Relaxed structures from a DFT study of GaN (P63mc); wurtzite structure, in biaxial tension in (11-20)

They can include metastable forms, forms that only their symmetry keeps from distorting, and reference structures, such as a clean host or a free molecule. Many lattices were held, and may come from another functional.

The crystal (GaN), relaxed in r2SCAN with its biaxial tensile strain held at 0.8% and its other strains free:
{"group": "Cmc2_1", "cell": {"a": 3.172, "b": 5.565, "c": 5.233}, "sites": [["Ga", "4a", 0, 0.3338, 0.4993], ["N", "4a", 0, 0.3345, 0.1237]]}

The crystal (GaN), relaxed in r2SCAN with its biaxial tensile strain held at 2% and its other strains free:
{"group": "Cmc2_1", "cell": {"a": 3.151, "b": 5.631, "c": 5.296}, "sites": [["Ga", "4a", 0, 0.334, 0.4988], ["N", "4a", 0, 0.3362, 0.1242]]}

The crystal (GaN), relaxed in r2SCAN with its biaxial tensile strain held at 4% and its other strains free:
{"group": "Cmc2_1", "cell": {"a": 3.123, "b": 5.742, "c": 5.399}, "sites": [["Ga", "4a", 0, 0.3347, 0.4983], ["N", "4a", 0, 0.338, 0.1247]]}

The crystal (GaN), relaxed in r2SCAN with its biaxial tensile strain held at 6% and its other strains free:
{"group": "Cmc2_1", "cell": {"a": 3.101, "b": 5.852, "c": 5.503}, "sites": [["Ga", "4a", 0, 0.3345, 0.4981], ["N", "4a", 0, 0.3398, 0.1249]]}

The crystal (GaN), relaxed in r2SCAN with its biaxial tensile strain held at 8% and its other strains free:
{"group": "Cmc2_1", "cell": {"a": 3.085, "b": 5.962, "c": 5.607}, "sites": [["Ga", "4a", 0, 0.3345, 0.4983], ["N", "4a", 0, 0.3403, 0.1247]]}

The crystal (GaN), relaxed in r2SCAN with its biaxial tensile strain held at 10% and its other strains free:
{"group": "Cmc2_1", "cell": {"a": 3.073, "b": 6.073, "c": 5.711}, "sites": [["Ga", "4a", 0, 0.3336, 0.499], ["N", "4a", 0, 0.3408, 0.124]]}

The crystal (GaN), relaxed in r2SCAN with its biaxial tensile strain held at 12% and its other strains free:
{"group": "Cmc2_1", "cell": {"a": 3.064, "b": 6.183, "c": 5.815}, "sites": [["Ga", "4a", 0, 0.3324, 0.5002], ["N", "4a", 0, 0.3406, 0.1228]]}

The crystal (GaN), relaxed in r2SCAN with its biaxial tensile strain held at 14% and its other strains free:
{"group": "Cmc2_1", "cell": {"a": 3.061, "b": 6.294, "c": 5.919}, "sites": [["Ga", "4a", 0, 0.3301, 0.5019], ["N", "4a", 0, 0.3402, 0.1211]]}

The crystal (GaN), relaxed in r2SCAN with its biaxial tensile strain held at 18% and its other strains free:
{"group": "Cmc2_1", "cell": {"a": 3.065, "b": 6.514, "c": 6.126}, "sites": [["Ga", "4a", 0, 0.3235, 0.5069], ["N", "4a", 0, 0.3371, 0.1161]]}

The crystal (GaN), relaxed in r2SCAN with its biaxial tensile strain held at 16% and its other strains free:
{"group": "Cmc2_1", "cell": {"a": 3.062, "b": 6.404, "c": 6.022}, "sites": [["Ga", "4a", 0, 0.3265, 0.5039], ["N", "4a", 0, 0.339, 0.1191]]}

The crystal (GaN), relaxed in PBEsol with its biaxial tensile strain held at 0.8% and its other strains free:
{"group": "Cmc2_1", "cell": {"a": 3.17, "b": 5.562, "c": 5.231}, "sites": [["Ga", "4a", 0, 0.3337, 0.4993], ["N", "4a", 0, 0.3346, 0.1237]]}

The crystal (GaN), relaxed in PBEsol with its biaxial tensile strain held at 2% and its other strains free:
{"group": "Cmc2_1", "cell": {"a": 3.149, "b": 5.628, "c": 5.294}, "sites": [["Ga", "4a", 0, 0.3342, 0.4987], ["N", "4a", 0, 0.3361, 0.1243]]}

The crystal (GaN), relaxed in PBEsol with its biaxial tensile strain held at 4% and its other strains free:
{"group": "Cmc2_1", "cell": {"a": 3.119, "b": 5.738, "c": 5.397}, "sites": [["Ga", "4a", 0, 0.165, 0.9981], ["N", "4a", 0, 0.1619, 0.6249]]}

The crystal (GaN), relaxed in PBEsol with its biaxial tensile strain held at 6% and its other strains free:
{"group": "Cmc2_1", "cell": {"a": 3.097, "b": 5.849, "c": 5.501}, "sites": [["Ga", "4a", 0, 0.3351, 0.4979], ["N", "4a", 0, 0.3396, 0.1251]]}

The crystal (GaN), relaxed in PBEsol with its biaxial tensile strain held at 8% and its other strains free:
{"group": "Cmc2_1", "cell": {"a": 3.079, "b": 5.959, "c": 5.605}, "sites": [["Ga", "4a", 0, 0.3349, 0.498], ["N", "4a", 0, 0.3407, 0.125]]}

The crystal (GaN), relaxed in PBEsol with its biaxial tensile strain held at 10% and its other strains free:
{"group": "Cmc2_1", "cell": {"a": 3.067, "b": 6.07, "c": 5.709}, "sites": [["Ga", "4a", 0, 0.334, 0.4987], ["N", "4a", 0, 0.3412, 0.1243]]}

The crystal (GaN), relaxed in PBEsol with its biaxial tensile strain held at 12% and its other strains free:
{"group": "Cmc2_1", "cell": {"a": 3.059, "b": 6.18, "c": 5.813}, "sites": [["Ga", "4a", 0, 0.3326, 0.4998], ["N", "4a", 0, 0.3412, 0.1232]]}

The crystal (GaN), relaxed in PBEsol with its biaxial tensile strain held at 14% and its other strains free:
{"group": "Cmc2_1", "cell": {"a": 3.055, "b": 6.29, "c": 5.916}, "sites": [["Ga", "4a", 0, 0.3305, 0.5014], ["N", "4a", 0, 0.3408, 0.1216]]}

The crystal (GaN), relaxed in PBEsol with its biaxial tensile strain held at 18% and its other strains free:
{"group": "Cmc2_1", "cell": {"a": 3.057, "b": 6.511, "c": 6.124}, "sites": [["Ga", "4a", 0, 0.3242, 0.5061], ["N", "4a", 0, 0.3387, 0.1169]]}

The crystal (GaN), relaxed in PBEsol with its biaxial tensile strain held at 16% and its other strains free:
{"group": "Cmc2_1", "cell": {"a": 3.054, "b": 6.401, "c": 6.02}, "sites": [["Ga", "4a", 0, 0.3278, 0.5033], ["N", "4a", 0, 0.3395, 0.1197]]}

The crystal (GaN), relaxed in PBEsol with its biaxial tensile strain held at 20% and its other strains free:
{"group": "Cmc2_1", "cell": {"a": 3.096, "b": 6.621, "c": 6.228}, "sites": [["Ga", "4a", 0, 0.2504, 0.4733], ["N", "4a", 0, 0.2518, 0.1497]]}

The crystal (GaN), relaxed in RPBE with its biaxial tensile strain held at 0.8% and its other strains free:
{"group": "Cmc2_1", "cell": {"a": 3.231, "b": 5.666, "c": 5.328}, "sites": [["Ga", "4a", 0, 0.1664, 0.9995], ["N", "4a", 0, 0.1655, 0.6235]]}

The crystal (GaN), relaxed in RPBE with its biaxial tensile strain held at 2% and its other strains free:
{"group": "Cmc2_1", "cell": {"a": 3.212, "b": 5.733, "c": 5.391}, "sites": [["Ga", "4a", 0, 0.1661, 0.999], ["N", "4a", 0, 0.1641, 0.624]]}

The crystal (GaN), relaxed in RPBE with its biaxial tensile strain held at 4% and its other strains free:
{"group": "Cmc2_1", "cell": {"a": 3.186, "b": 5.846, "c": 5.497}, "sites": [["Ga", "4a", 0, 0.1657, 0.9986], ["N", "4a", 0, 0.1624, 0.6244]]}

The crystal (GaN), relaxed in RPBE with its biaxial tensile strain held at 6% and its other strains free:
{"group": "Cmc2_1", "cell": {"a": 3.167, "b": 5.958, "c": 5.603}, "sites": [["Ga", "4a", 0, 0.1662, 0.9986], ["N", "4a", 0, 0.1608, 0.6244]]}

The crystal (GaN), relaxed in RPBE with its biaxial tensile strain held at 8% and its other strains free:
{"group": "Cmc2_1", "cell": {"a": 3.152, "b": 6.071, "c": 5.708}, "sites": [["Ga", "4a", 0, 0.1666, 0.999], ["N", "4a", 0, 0.1601, 0.624]]}

The crystal (GaN), relaxed in RPBE with its biaxial tensile strain held at 10% and its other strains free:
{"group": "Cmc2_1", "cell": {"a": 3.143, "b": 6.183, "c": 5.814}, "sites": [["Ga", "4a", 0, 0.332, 0.4999], ["N", "4a", 0, 0.3402, 0.1231]]}

The crystal (GaN), relaxed in RPBE with its biaxial tensile strain held at 12% and its other strains free:
{"group": "Cmc2_1", "cell": {"a": 3.136, "b": 6.295, "c": 5.92}, "sites": [["Ga", "4a", 0, 0.1697, 0.0012], ["N", "4a", 0, 0.1603, 0.6218]]}

The crystal (GaN), relaxed in RPBE with its biaxial tensile strain held at 16% and its other strains free:
{"group": "Cmc2_1", "cell": {"a": 3.135, "b": 6.52, "c": 6.131}, "sites": [["Ga", "4a", 0, 0.1764, 0.0055], ["N", "4a", 0, 0.162, 0.6175]]}

The crystal (GaN), relaxed in RPBE with its biaxial tensile strain held at 18% and its other strains free:
{"group": "Cmc2_1", "cell": {"a": 3.143, "b": 6.633, "c": 6.237}, "sites": [["Ga", "4a", 0, 0.1808, 0.0082], ["N", "4a", 0, 0.1645, 0.6148]]}

The crystal (GaN), relaxed in RPBE with its biaxial tensile strain held at 14% and its other strains free:
{"group": "Cmc2_1", "cell": {"a": 3.134, "b": 6.408, "c": 6.026}, "sites": [["Ga", "4a", 0, 0.1727, 0.0029], ["N", "4a", 0, 0.1613, 0.6201]]}
